Relaxed surfaces of DyScTe (P4/nmm)

Miller indices refer to the conventional cell with roughly a = 4.2 Å, c = 8.4 Å. A slab's termination, or an adsorbate's site, needn't be the most stable one. Unless it was free, the lattice is the bulk crystal's, which may come from another functional.

A (100) slab (8 Dy, 8 Sc and 8 Te atoms), relaxed in RPBE:
24
Lattice="4.2844 0 0 0 16.9818 0 0 0 21.7665" pbc="T T F"
Te 3.213 2.181 7.518
Sc 1.071 8.323 7.53
Te 3.213 10.672 7.518
Sc 1.071 16.814 7.53
Dy 3.213 5.477 7.749
Dy 3.213 13.968 7.749
Dy 1.071 3.023 9.716
Dy 1.071 11.514 9.716
Sc 3.213 0.002 9.753
Sc 3.213 8.493 9.753
Te 1.071 6.243 9.908
Te 1.071 14.734 9.908
Te 3.213 2.248 11.858
Te 3.213 10.739 11.858
Sc 1.071 8.489 12.013
Sc 1.071 16.98 12.013
Dy 3.213 5.468 12.051
Dy 3.213 13.959 12.051
Dy 1.071 3.014 14.018
Dy 1.071 11.505 14.018
Sc 3.213 0.168 14.236
Te 1.071 6.309 14.249
Sc 3.213 8.659 14.236
Te 1.071 14.8 14.249

A (100) slab with O added as an adsorbate (16 Dy, 1 O, 16 Sc and 16 Te atoms, net moment 1.1 μB), relaxed in RPBE with the first 24 atoms held:
49
Lattice="8.5687 0 0 0 16.9818 0 0 0 21.7665" pbc="T T F"
Te 3.213 2.181 6.268
Te 7.498 2.181 6.268
Sc 1.071 8.323 6.28
Sc 5.355 8.323 6.28
Te 3.213 10.672 6.268
Te 7.498 10.672 6.268
Sc 1.071 16.814 6.28
Sc 5.355 16.814 6.28
Dy 3.213 5.477 6.499
Dy 7.498 5.477 6.499
Dy 3.213 13.967 6.499
Dy 7.498 13.967 6.499
Sc 3.213 0.002 8.503
Sc 7.498 0.002 8.503
Dy 1.071 3.023 8.466
Dy 5.355 3.023 8.466
Sc 3.213 8.493 8.503
Sc 7.498 8.493 8.503
Dy 1.071 11.514 8.466
Dy 5.355 11.514 8.466
Te 1.071 6.243 8.658
Te 5.355 6.243 8.658
Te 1.071 14.734 8.658
Te 5.355 14.734 8.658
Te 3.213 10.757 10.508
Te 3.213 2.249 10.615
Te 7.498 2.259 10.617
Te 7.498 10.801 10.749
Dy 3.213 5.47 10.808
Dy 7.498 5.483 10.802
Sc 1.093 8.503 10.788
Sc 5.334 8.503 10.788
Dy 3.213 13.96 10.786
Dy 7.498 14.001 10.79
Sc 1.063 16.979 10.765
Sc 5.363 16.979 10.765
Dy 1.076 2.985 12.784
Dy 5.351 2.985 12.784
Dy 1.39 11.412 12.919
Dy 5.037 11.412 12.918
Sc 3.213 0.125 12.987
Sc 7.498 0.175 12.994
Te 1.065 6.288 13.008
Te 5.361 6.288 13.008
Sc 7.498 8.639 12.967
Te 1.071 14.756 12.999
Te 5.355 14.755 12.999
Sc 3.213 8.622 13.117
O 3.213 10.542 13.796

A (100) slab (16 Dy, 16 Sc and 16 Te atoms), relaxed in RPBE with the first 24 atoms held:
48
Lattice="8.5687 0 0 0 16.9818 0 0 0 21.7665" pbc="T T F"
Te 3.213 2.181 6.268
Te 7.498 2.181 6.268
Sc 1.071 8.323 6.28
Sc 5.355 8.323 6.28
Te 3.213 10.672 6.268
Te 7.498 10.672 6.268
Sc 1.071 16.814 6.28
Sc 5.355 16.814 6.28
Dy 3.213 5.477 6.499
Dy 7.498 5.477 6.499
Dy 3.213 13.967 6.499
Dy 7.498 13.967 6.499
Sc 3.213 0.002 8.503
Sc 7.498 0.002 8.503
Dy 1.071 3.023 8.466
Dy 5.355 3.023 8.466
Sc 3.213 8.493 8.503
Sc 7.498 8.493 8.503
Dy 1.071 11.514 8.466
Dy 5.355 11.514 8.466
Te 1.071 6.243 8.658
Te 5.355 6.243 8.658
Te 1.071 14.734 8.658
Te 5.355 14.734 8.658
Te 3.213 2.257 10.613
Te 7.498 2.256 10.613
Te 3.213 10.744 10.605
Te 7.498 10.751 10.623
Sc 1.07 0.006 10.762
Sc 5.356 0.006 10.762
Dy 3.213 5.474 10.804
Dy 7.498 5.472 10.802
Sc 1.071 8.497 10.762
Sc 5.356 8.497 10.762
Dy 3.213 13.962 10.803
Dy 7.498 13.968 10.806
Dy 1.071 3.016 12.775
Dy 5.355 3.016 12.775
Dy 1.093 11.507 12.777
Dy 5.333 11.507 12.777
Sc 3.213 0.182 12.984
Sc 7.498 0.183 12.985
Te 1.069 6.312 12.995
Te 5.357 6.312 12.995
Sc 3.213 8.667 12.986
Sc 7.498 8.674 12.982
Te 1.072 14.805 12.996
Te 5.354 14.805 12.996
